Relaxed structures: Pm-3m YB6(111) on Im-3m W(111)

4 cells of YB6(111) on 7 of W(111), with [01-1] along [2-31]; the film is strained by +2.3% and +2.3% in the plane and −2.1% along its normal. The learned potential PET-MAD placed the film on the substrate, for up to three pairs of terminations. DFT then relaxed up to 6 Å on each side of the interface, with the rest of the substrate held and the rest of the film rigid, and the same atoms of each slab alone.

The interface (120 B, 91 W and 20 Y atoms), relaxed in r2SCAN+rVV10:
231
Lattice="-2.2336 11.6064 0 -8.9346 -7.7376 0 0 0 35.84" pbc="T T F"
W -6.696 -3.872 6.993
W -8.93 -0.004 6.993
W -4.463 -0.004 6.993
W -11.163 3.865 6.993
W -6.696 3.865 6.993
W -2.229 3.865 6.993
W -4.463 7.734 6.993
W -8.928 -2.583 7.723
W -4.461 -2.583 7.723
W -6.694 1.285 7.723
W -2.227 1.286 7.723
W -8.928 5.154 7.723
W -4.461 5.154 7.723
W -2.227 9.023 7.723
W -8.93 -5.164 8.51
W -6.697 -1.295 8.51
W -2.229 -1.295 8.51
W -8.93 2.573 8.51
W -4.463 2.573 8.51
W -6.697 6.442 8.51
W -2.229 6.442 8.51
W -6.697 -3.871 9.48
W -8.931 -0.002 9.48
W -4.463 -0.002 9.48
W -11.164 3.867 9.48
W -6.697 3.867 9.48
W -2.23 3.867 9.48
W -4.463 7.735 9.48
W -8.932 -2.581 10.396
W -4.464 -2.581 10.396
W -6.698 1.288 10.396
W -2.231 1.288 10.396
W -8.932 5.157 10.396
W -4.464 5.156 10.396
W -2.231 9.025 10.396
W -8.933 -5.159 11.306
W -6.699 -1.29 11.306
W -2.232 -1.29 11.306
W -8.933 2.578 11.306
W -4.465 2.578 11.306
W -6.699 6.447 11.306
W -2.232 6.447 11.306
W -6.701 -3.869 12.229
W -8.935 0 12.229
W -4.467 0 12.229
W 0 0 12.229
W -6.701 3.869 12.229
W -2.234 3.869 12.229
W -4.467 7.738 12.229
W -8.929 -2.591 13.152
W -4.466 -2.581 13.171
W -6.699 1.283 13.152
W -2.243 1.29 13.152
W -8.93 5.162 13.156
W -4.459 5.168 13.154
W -2.244 9.03 13.157
W -8.937 -5.157 14.028
W -8.934 2.579 14.033
W -4.466 2.582 14.028
W -2.233 6.447 14.027
W -6.706 -1.301 14.054
W -2.243 -1.278 14.058
W -6.685 6.448 14.057
W -8.94 -0.018 14.915
W -0.016 0.011 14.918
W -6.683 3.872 14.916
W -6.695 -3.898 14.986
W -4.495 0.009 14.988
W -2.236 3.869 14.955
W -4.444 7.753 14.992
W -8.948 -2.619 15.899
W -4.468 -2.58 15.866
W -6.721 1.282 15.876
W -2.26 1.323 15.903
W -8.918 5.144 15.875
W -4.426 5.164 15.901
W -2.231 9.048 15.874
W -6.741 -1.401 16.741
W -2.314 -1.201 16.747
W -8.938 2.579 16.672
W -8.95 -5.138 16.77
W -4.441 2.577 16.769
W -2.24 6.418 16.768
W -6.579 6.468 16.752
W -8.932 -0.076 17.536
W -0.071 0.027 17.536
W -6.632 3.905 17.534
W -6.451 -4.09 17.742
W -4.804 -0.106 17.768
W -2.23 3.868 17.787
W -4.399 8.075 17.771
B -7.807 -6.006 18.615
B -4.389 -3.638 18.621
B -5.438 -2.125 18.625
B -3.595 -1.969 18.623
B -5.739 2.021 18.632
B -2.077 7.831 18.619
B -0.534 2.175 18.968
B -4.544 3.25 18.964
B -1.616 6.178 18.963
B -8.926 -7.093 19.518
Y -8.341 -2.832 19.519
B -9.513 -0.303 19.516
Y -2.744 0.901 19.513
B -6.152 3.521 19.515
Y -4.54 5.795 19.522
B -6.33 0.8 19.615
B -8.695 5.714 19.602
B -2.845 8.946 19.607
B -6.167 -0.922 19.663
Y -8.939 2.592 19.653
B -7.293 6.728 19.654
B -4.418 9.667 19.659
B -7.864 -0.104 19.856
B -1.483 3.157 19.927
B -3.224 3.579 19.928
B -7.142 4.854 19.851
B -1.988 4.868 19.927
B -2.867 10.721 19.854
B -6.225 -4.959 21.12
B -5.655 0.132 21.135
B -3.761 8.69 21.124
Y -4.463 -2.588 21.186
B -1.754 -1.171 21.192
B -7.056 -0.934 21.192
B -7.232 0.828 21.195
B -8.272 4.932 21.187
B -6.834 5.968 21.189
B -2.37 9.71 21.194
B -2.494 2.889 21.36
B -1.26 4.129 21.366
B -2.947 4.576 21.368
Y -8.998 -6.096 21.799
Y -5.244 3.079 21.793
Y -1.393 6.861 21.795
B -7.131 -3.924 22.07
B -4.3 0.394 22.076
B -8.188 1.855 22.133
B -9.937 2.29 22.133
B -8.681 3.59 22.131
B -4.207 7.388 22.07
B -8.81 -3.357 22.188
B -7.496 -2.207 22.154
B -2.632 -0.153 22.158
B -2.965 1.563 22.182
B -3.862 5.646 22.19
B -5.513 6.218 22.157
B -6.793 -3.014 23.539
B -3.677 -0.344 23.549
B -7.94 2.817 23.543
B -9.636 3.323 23.543
B -5.158 7.23 23.542
B -8.105 -4.168 23.571
B -8.448 -2.437 23.593
B -2.348 0.795 23.591
B -4.021 1.369 23.564
B -9.225 1.605 23.551
B -4.833 5.51 23.601
B -3.501 6.672 23.561
Y -6.696 -0.001 24.035
Y -2.229 3.868 24.035
Y -7.813 5.802 24.035
Y -3.346 9.671 24.035
B -8.6 -5.493 24.462
B -5.461 -2.771 24.462
B -4.133 -1.624 24.462
B -9.388 -1.412 24.462
B -9.717 0.31 24.462
B -0.993 1.098 24.462
B -4.921 2.457 24.462
B -6.577 3.032 24.462
B -5.25 4.179 24.462
B -10.505 4.391 24.462
B -2.11 6.901 24.462
B -6.038 8.26 24.462
B -7.924 -6.256 25.868
B -4.807 -3.554 25.875
B -3.457 -2.387 25.868
B -5.138 -1.803 25.868
B -9.041 -0.452 25.868
B -0.34 0.315 25.875
B -0.671 2.066 25.868
B -5.924 2.249 25.875
B -4.574 3.417 25.868
B -6.255 4 25.868
B -1.457 6.118 25.875
B -1.788 7.869 25.868
Y -7.746 -3.041 26.246
Y -3.279 0.828 26.246
Y -8.863 2.762 26.246
Y -4.395 6.631 26.246
B -6.041 -0.764 26.77
B -7.688 -0.197 26.771
B -6.373 0.945 26.777
B -1.574 3.105 26.77
B -3.22 3.672 26.771
B -1.906 4.814 26.777
B -7.158 5.039 26.77
B -8.804 5.606 26.771
B -7.49 6.748 26.777
B -2.691 8.908 26.77
B -4.337 9.475 26.771
B -3.023 10.617 26.777
B -6.238 -5.055 28.228
B -1.771 -1.187 28.228
B -7.028 -0.952 28.242
B -5.721 0.188 28.227
B -7.355 0.748 28.228
B -2.561 2.917 28.242
B -1.254 4.057 28.227
B -2.888 4.617 28.228
B -8.145 4.851 28.242
B -6.838 5.991 28.227
B -3.678 8.72 28.242
B -2.37 9.86 28.227
Y -8.909 -6.373 28.349
Y -4.442 -2.504 28.349
Y -10.026 -0.57 28.349
Y -5.559 3.299 28.349
B -7.211 -3.936 28.882
B -8.732 -3.406 28.878
B -7.508 -2.351 28.906
B -2.743 -0.068 28.882
B -4.264 0.463 28.878
B -3.04 1.518 28.906
B -8.328 1.867 28.882
B -9.848 2.397 28.878
B -8.624 3.452 28.906
B -3.86 5.736 28.882
B -5.381 6.266 28.878
B -4.157 7.321 28.906

The strained slab of Pm-3m YB6(111) alone (120 B and 20 Y atoms), relaxed in r2SCAN+rVV10:
140
Lattice="-2.2336 11.6064 0 -8.9346 -7.7376 0 0 0 23.04" pbc="T T F"
B -8.047 -6.328 6.611
B -4.849 -3.428 6.596
B -3.592 -2.391 6.617
B -5.11 -1.841 6.591
B -9.163 -0.524 6.611
B -0.316 0.336 6.586
B -0.663 1.906 6.602
B -5.966 2.376 6.597
B -4.709 3.413 6.616
B -6.227 3.963 6.592
B -1.432 6.139 6.587
B -1.78 7.71 6.602
Y -7.754 -3.043 7.141
Y -3.208 0.49 7.14
Y -8.863 2.756 7.141
Y -4.332 6.293 7.141
B -6.067 -0.723 7.284
B -7.727 -0.178 7.304
B -6.413 0.972 7.289
B -1.598 3.045 7.295
B -3.247 3.632 7.305
B -1.911 4.746 7.277
B -7.184 5.081 7.284
B -8.844 5.626 7.303
B -7.531 6.775 7.289
B -2.715 8.848 7.296
B -4.364 9.435 7.305
B -3.028 10.548 7.277
B -6.267 -5.024 8.743
B -7.044 -0.943 8.745
B -5.718 0.201 8.73
B -7.383 0.778 8.743
B -2.574 2.873 8.74
B -1.242 4.025 8.729
B -8.16 4.861 8.745
B -6.835 6.005 8.73
B -3.69 8.675 8.74
B -2.357 9.828 8.729
B -1.777 -1.208 8.751
B -2.895 4.596 8.751
Y -8.92 -6.427 9.31
Y -4.459 -2.646 9.309
Y -10.04 -0.621 9.309
Y -5.569 3.158 9.311
B -8.83 -3.417 9.642
B -7.492 -2.253 9.65
B -4.358 0.436 9.643
B -3.019 1.578 9.644
B -9.945 2.386 9.642
B -8.608 3.551 9.65
B -5.475 6.24 9.643
B -4.136 7.381 9.644
B -7.156 -3.983 9.652
B -2.678 -0.155 9.66
B -8.271 1.819 9.652
B -3.796 5.649 9.66
B -8.156 -4.179 11.071
B -6.828 -3.03 11.071
B -8.496 -2.459 11.067
B -3.69 -0.322 11.073
B -2.358 0.824 11.07
B -4.022 1.401 11.065
B -9.273 1.624 11.071
B -7.945 2.773 11.071
B -9.613 3.344 11.067
B -4.808 5.481 11.073
B -3.475 6.627 11.07
B -5.139 7.205 11.065
Y -6.703 -0.003 11.527
Y -2.236 3.866 11.527
Y -7.82 5.8 11.527
Y -3.352 9.669 11.527
B -8.607 -5.495 11.954
B -5.467 -2.773 11.954
B -4.14 -1.626 11.954
B -9.395 -1.414 11.954
B -9.724 0.308 11.954
B -1 1.095 11.954
B -4.928 2.454 11.954
B -6.584 3.03 11.954
B -5.256 4.177 11.954
B -10.512 4.389 11.954
B -2.117 6.899 11.954
B -6.045 8.258 11.954
B -7.931 -6.258 13.36
B -4.814 -3.556 13.367
B -3.464 -2.389 13.36
B -5.145 -1.805 13.36
B -9.048 -0.455 13.36
B -0.347 0.313 13.367
B -0.677 2.063 13.36
B -5.931 2.247 13.367
B -4.58 3.414 13.36
B -6.262 3.998 13.36
B -1.464 6.116 13.367
B -1.794 7.867 13.36
Y -7.753 -3.043 13.738
Y -3.285 0.826 13.738
Y -8.869 2.76 13.738
Y -4.402 6.629 13.738
B -6.048 -0.766 14.262
B -7.694 -0.199 14.263
B -6.38 0.942 14.269
B -1.58 3.103 14.262
B -3.227 3.67 14.263
B -1.912 4.811 14.269
B -7.165 5.037 14.262
B -8.811 5.604 14.263
B -7.497 6.746 14.269
B -2.697 8.906 14.262
B -4.344 9.473 14.263
B -3.029 10.614 14.269
B -6.245 -5.058 15.72
B -1.778 -1.189 15.72
B -7.035 -0.954 15.734
B -5.728 0.185 15.719
B -7.362 0.745 15.72
B -2.567 2.915 15.734
B -1.26 4.054 15.719
B -2.894 4.614 15.72
B -8.152 4.849 15.734
B -6.844 5.989 15.719
B -3.684 8.718 15.734
B -2.377 9.857 15.719
Y -8.916 -6.375 15.841
Y -4.449 -2.506 15.841
Y -10.033 -0.572 15.841
Y -5.566 3.297 15.841
B -7.217 -3.939 16.374
B -8.738 -3.408 16.371
B -7.514 -2.353 16.398
B -2.75 -0.07 16.374
B -4.271 0.46 16.371
B -3.047 1.515 16.398
B -8.334 1.865 16.374
B -9.855 2.395 16.371
B -8.631 3.45 16.398
B -3.867 5.733 16.374
B -5.388 6.264 16.371
B -4.164 7.318 16.398
